Relaxed crystal structures

LiPb2 (I41/amd), relaxed in r2SCAN:
{"group": "I4_1/amd", "origin": 2, "cell": {"a": 4.716, "c": 28.701}, "sites": [["Li", "8e", 0, 0.25, 0.2922], ["Pb", "8e", 0, 0.25, 0.1285], ["Pb", "8e", 0, 0.25, 0.7877]]}

Mg2Cd (I41/amd), relaxed in r2SCAN:
{"group": "I4_1/amd", "origin": 2, "cell": {"a": 4.386, "c": 26.635}, "sites": [["Cd", "8e", 0, 0.25, 0.2924], ["Mg", "8e", 0, 0.25, 0.1241], ["Mg", "8e", 0, 0.25, 0.7905]]}

LiAl2 (I41/amd), relaxed in r2SCAN:
{"group": "I4_1/amd", "origin": 2, "cell": {"a": 4.031, "c": 23.724}, "sites": [["Li", "8e", 0, 0.25, 0.2932], ["Al", "8e", 0, 0.25, 0.1269], ["Al", "8e", 0, 0.25, 0.792]]}

Mg2In (I41/amd), relaxed in r2SCAN:
{"group": "I4_1/amd", "origin": 2, "cell": {"a": 4.478, "c": 26.787}, "sites": [["In", "8e", 0, 0.25, 0.2935], ["Mg", "8e", 0, 0.25, 0.1241], ["Mg", "8e", 0, 0.25, 0.7911]]}

MgCdIn (I41/amd), relaxed in r2SCAN:
{"group": "I4_1/amd", "origin": 2, "cell": {"a": 4.467, "c": 26.829}, "sites": [["In", "8e", 0, 0.25, 0.2913], ["Cd", "8e", 0, 0.25, 0.1249], ["Mg", "8e", 0, 0.25, 0.7941]]}

Mg2Hg (I41/amd), relaxed in r2SCAN:
{"group": "I4_1/amd", "origin": 2, "cell": {"a": 4.323, "c": 26.638}, "sites": [["Hg", "8e", 0, 0.25, 0.2965], ["Mg", "8e", 0, 0.25, 0.1239], ["Mg", "8e", 0, 0.25, 0.7895]]}

LiZn2 (I41/amd), relaxed in r2SCAN:
{"group": "I4_1/amd", "origin": 2, "cell": {"a": 4.227, "c": 18.55}, "sites": [["Li", "8e", 0, 0.25, 0.2915], ["Zn", "8e", 0, 0.25, 0.1259], ["Zn", "8e", 0, 0.25, 0.7924]]}

CuZn2 (I41/amd), no spin, relaxed in r2SCAN:
{"group": "I4_1/amd", "origin": 2, "cell": {"a": 3.731, "c": 22.213}, "sites": [["Cu", "8e", 0, 0.25, 0.2919], ["Zn", "8e", 0, 0.25, 0.1253], ["Zn", "8e", 0, 0.25, 0.7901]]}

Mg2Ga (I41/amd), relaxed in r2SCAN:
{"group": "I4_1/amd", "origin": 2, "cell": {"a": 4.27, "c": 25.7}, "sites": [["Ga", "8e", 0, 0.25, 0.2916], ["Mg", "8e", 0, 0.25, 0.1236], ["Mg", "8e", 0, 0.25, 0.7893]]}

Mg2Tl (I41/amd), relaxed in r2SCAN:
{"group": "I4_1/amd", "origin": 2, "cell": {"a": 4.494, "c": 27.329}, "sites": [["Tl", "8e", 0, 0.25, 0.2962], ["Mg", "8e", 0, 0.25, 0.1243], ["Mg", "8e", 0, 0.25, 0.7909]]}

Mg2In (I41/amd), relaxed in PBEsol:
{"group": "I4_1/amd", "origin": 2, "cell": {"a": 4.465, "c": 26.697}, "sites": [["In", "8e", 0, 0.25, 0.2932], ["Mg", "8e", 0, 0.25, 0.1243], ["Mg", "8e", 0, 0.25, 0.7912]]}
